Relaxed structures: amorphous In64Si24Ga12 oxide

A learned potential made each cell by melting and quenching, and DFT then relaxed it at 0 K.

A cell of the glass, with its volume free (Ga4In24O60Si9), relaxed in r2SCAN+rVV10:
97
Lattice="10.7581 0 0 0 10.7581 0 0 0 10.7581" pbc="T T T"
In 2.283 3.994 0.049
O 10.254 7.127 0.088
O 9.984 10.67 0.34
O 2.3 9.927 0.528
O 5.134 0.006 0.622
O 3.777 2.4 0.657
O 3.61 5.536 0.705
O 4.905 7.784 0.658
O 7.398 8.99 0.841
In 9.614 1.928 1.127
In 2.023 1.123 1.174
In 9.44 8.685 1.156
Ga 6.69 7.384 1.51
In 3.958 9.4 1.798
O 1.426 4.154 1.945
O 9.493 4.701 2.038
O 7.863 1.7 2.231
O 6.23 5.673 2.311
O 0.392 1.461 2.417
O 2.892 7.682 2.541
O 8.341 7.322 2.598
In 4.25 6.099 2.714
O 3.122 0.261 2.766
Si 0.198 4.605 2.825
O 10.726 8.813 2.948
O 5.468 8.095 3.036
O 6.252 10.489 3.315
Si 7.596 0.663 3.398
Ga 1.324 7.629 3.356
In 7.952 5.349 3.471
O 8.856 10.369 3.488
O 0.488 5.999 3.635
In 0.137 0.081 3.849
O 10.496 3.615 4.043
O 4.503 2.644 4.173
O 3.281 5.159 4.23
Si 5.909 9.137 4.185
In 8.983 8.381 4.343
In 3.578 0.69 4.665
Si 3.46 3.705 4.836
O 7.462 1.328 4.887
O 2.05 2.857 5.037
O 4.576 9.55 5.038
O 1.714 10.62 5.098
O 7.145 4.41 5.181
O 9.017 6.381 5.196
O 1.335 7.887 5.201
O 7.074 8.644 5.181
Si 0.417 2.966 5.367
O 10.39 1.548 5.596
In 6.078 2.67 5.731
In 0.303 6.161 5.942
O 9.672 9.673 6.175
O 4.155 3.87 6.356
Ga 2.743 7.959 6.365
O 4.628 1.112 6.503
O 0.178 4.093 6.525
O 4.421 7.286 6.548
In 8.496 0.733 6.65
In 8.223 5.12 6.808
In 0.862 10.647 6.959
In 5.113 9.689 7.062
O 7.42 2.374 7.341
O 2.787 9.568 7.312
O 1.92 6.485 7.361
In 8.451 8.398 7.497
O 1.424 1.813 7.608
In 3.847 5.567 7.6
O 9.993 6.974 7.627
O 7.111 10.101 7.584
In 3.41 2.284 7.818
O 7.19 6.724 7.878
O 9.691 0.969 8.543
O 9.015 4.246 8.469
In 0.066 3.066 8.658
O 6.356 4.43 8.698
O 3.16 4.047 8.869
O 0.597 9.682 8.888
O 5.003 9.18 9.032
Ga 7.454 2.968 9.123
In 0.709 6.938 9.146
Si 6.547 5.958 9.182
O 3.765 0.923 9.329
O 4.957 6.382 9.295
O 8.782 9.329 9.359
In 2.946 9.646 9.404
Si 10.002 10.41 9.485
O 0.562 4.889 9.774
O 2.667 7.485 9.846
O 6.232 1.69 9.9
In 6.66 10.021 9.954
Si 3.966 6.813 10.535
Si 4.757 1.38 10.583
O 0.836 2.299 10.566
O 8.63 3.152 10.59
O 7.367 6.226 10.554
In 9.322 5.197 10.659

A cell of the glass, with its volume free (Ga4In24O62Si10), relaxed in r2SCAN+rVV10:
100
Lattice="10.9803 0 0 0 10.9803 0 0 0 10.9803" pbc="T T T"
O 4.907 5.986 0.054
O 9.578 7.859 0.144
In 3.066 8.833 0.065
O 3.097 1.858 0.192
Si 1.663 5.702 0.414
O 1.093 9.211 0.43
In 1.169 2.843 0.528
O 2.704 4.508 0.722
Si 0.143 10.525 0.699
In 8.467 3.444 1.093
O 6.713 10.74 1.159
O 8.91 5.626 1.286
O 1.013 0.726 1.375
In 4.666 4.358 1.415
O 10.367 2.791 1.605
O 6.47 7.912 1.628
O 3.707 10.142 1.584
O 1.066 6.288 1.819
O 9.987 10.013 1.763
In 10.254 7.593 2.054
O 6.65 4.392 2.185
In 3 0.99 2.308
In 8.366 0.073 2.497
In 5.4 9.489 2.543
O 7.982 2.066 2.643
In 7.432 6.31 2.612
O 4.545 2.552 2.846
O 1.891 2.789 2.831
O 3.947 5.398 3.261
O 4.116 7.861 3.287
In 0.056 1.924 3.417
O 0.691 8.243 3.443
In 2.149 6.863 3.489
O 8.905 7.36 3.631
In 6.5 2.93 3.79
O 6.986 10.157 3.813
O 1.711 0.392 4.116
Si 4.716 6.596 4.136
O 9.764 0.293 4.242
In 3.21 3.622 4.256
O 6.273 6.407 4.385
O 4.631 10.549 4.545
In 0.36 9.826 4.615
O 1.709 5.197 4.762
O 10.476 2.862 5.141
O 7.951 4.019 5.116
Si 6.145 10.796 5.102
O 6.476 1.416 5.314
O 5.283 3.913 5.351
O 3.884 6.632 5.53
O 10.174 5.384 5.645
In 8.898 7.32 5.716
Si 9.429 3.879 5.771
In 2.951 0.134 5.862
O 3.116 2.359 5.925
O 2.066 9.21 5.9
O 9.879 9.116 6.012
Si 0.79 5.511 6.051
In 8.878 10.927 6.15
Ga 6.574 5.005 6.219
O 6.963 10.165 6.384
O 0.792 7.074 6.454
In 5.091 2.329 6.859
O 7.68 6.263 6.872
O 5.327 8.246 7.026
Si 4.345 7.016 7.071
O 4.56 0.306 7.226
Si 1.703 8.245 7.15
O 1.256 0.714 7.32
O 1.161 4.568 7.326
O 9.347 3.63 7.378
O 5.001 5.625 7.599
In 1.944 2.642 7.67
O 2.958 7.442 7.803
O 9.287 0.923 7.877
O 6.536 3.492 7.874
In 5.69 9.811 8.227
O 0.984 9.069 8.325
Ga 10.97 0.708 8.669
In 8.164 2.494 8.747
O 3.783 2.636 8.681
In 10.567 4.473 8.873
O 10.003 6.449 8.933
O 0.523 2.49 9.321
In 5.887 4.987 9.38
O 7.225 10.282 9.473
O 7.14 6.658 9.807
In 0.138 7.996 9.791
O 8.63 4.176 10.027
O 5.265 0.812 10.076
O 4.831 8.777 10.05
Si 4.319 2.142 10.152
O 10.53 10.872 10.221
Ga 8.82 6.231 10.438
O 2.061 6.991 10.477
Si 6.778 0.343 10.62
O 7.771 1.656 10.625
O 5.329 3.335 10.645
O 0.476 4.831 10.712
Ga 5.928 7.529 10.893

A cell of the glass, with its volume free (Ga5In25O63Si9), relaxed in r2SCAN+rVV10:
102
Lattice="10.9381 0 0 0 10.9381 0 0 0 10.9381" pbc="T T T"
In 3.69 9.763 0.012
In 9.82 2.5 0.341
O 10.627 7.685 0.28
O 8.291 10.078 0.261
O 10.929 0.768 0.469
In 6.941 5.413 0.497
O 4.776 5.88 0.492
O 2.694 0.587 0.729
O 7.549 1.868 0.879
Ga 4.244 4.078 1.114
In 8.708 8.205 1.085
O 5.228 10.329 1.529
O 8.776 5.996 1.619
Ga 4.233 0.979 1.685
O 3.052 8.64 1.652
Ga 1.197 0.346 1.782
In 1.235 7.763 1.758
In 7.285 10.816 1.963
O 4.564 2.635 2.303
O 9.643 2.95 2.425
O 6.282 4.756 2.433
O 3.299 5.072 2.509
O 7.192 8.728 2.529
O 0.552 9.688 2.464
In 7.514 3.182 2.901
O 0.88 6.163 2.964
O 9.775 8.123 3.002
O 1.183 3.609 3.25
O 0.641 1.155 3.267
O 3.574 0.261 3.41
Si 1.936 5.013 3.442
In 3.946 9.168 3.415
O 6.794 1.342 3.537
Si 10.908 2.571 3.458
O 8.986 10.682 3.479
In 9.375 6.161 3.645
O 5.203 7.478 3.635
Si 10.241 9.603 3.576
In 4.896 5.381 3.953
Si 6.641 8.219 3.974
In 4.63 1.604 4.457
O 8.153 4.372 4.584
O 7.71 7.197 4.659
O 2.452 8.519 4.704
O 10.22 2.517 4.921
O 2.627 5.122 4.937
O 6.206 9.504 4.913
O 10.421 5.095 5.038
O 4.82 3.53 5.083
O 10.694 9.517 5.101
In 7.887 0.625 5.245
Si 9.344 3.724 5.612
O 2.793 1.88 5.892
O 5.489 5.839 5.9
O 5.884 1.029 6.097
Si 2.268 8.881 6.249
O 8.16 2.526 6.282
Ga 3.06 3.747 6.265
In 7.474 6.309 6.621
O 1.829 10.425 6.623
In 6.098 3.152 6.776
In 9.769 9.061 6.816
In 0.214 5.852 6.872
O 3.787 8.718 6.934
O 9.368 7.074 6.991
O 8.158 10.405 6.973
Si 2.603 0.816 7.119
O 9.838 4.147 7.143
O 1.225 7.893 7.089
In 5.639 10.054 7.054
In 4.41 6.781 7.287
O 1.797 4.546 7.387
O 4.271 3.409 7.735
O 6.279 7.734 7.712
O 7.112 4.652 7.823
O 3.989 0.406 7.905
O 1.812 1.573 8.375
In 8.592 3.312 8.516
O 10.236 9.653 8.781
O 3.647 5.967 8.97
O 0.214 6.084 9.035
O 7.027 1.928 9.136
O 6.366 10.028 9.073
O 9.669 1.582 9.249
In 8.286 10.883 9.188
In 3.807 2.117 9.29
In 0.782 8.056 9.35
In 0.546 0.329 9.474
In 1.815 4.651 9.47
Ga 6.413 8.252 9.489
O 1.941 9.678 9.783
O 4.605 8.1 10.088
Si 3.808 6.688 10.433
O 8.59 4.207 10.468
O 7.5 7.22 10.506
Si 6.435 2.193 10.636
O 3.11 3.526 10.648
O 5.082 1.267 10.718
O 5.864 3.689 10.845
O 2.237 6.786 10.848
O 0.367 3.957 10.868
In 10.118 5.627 10.882
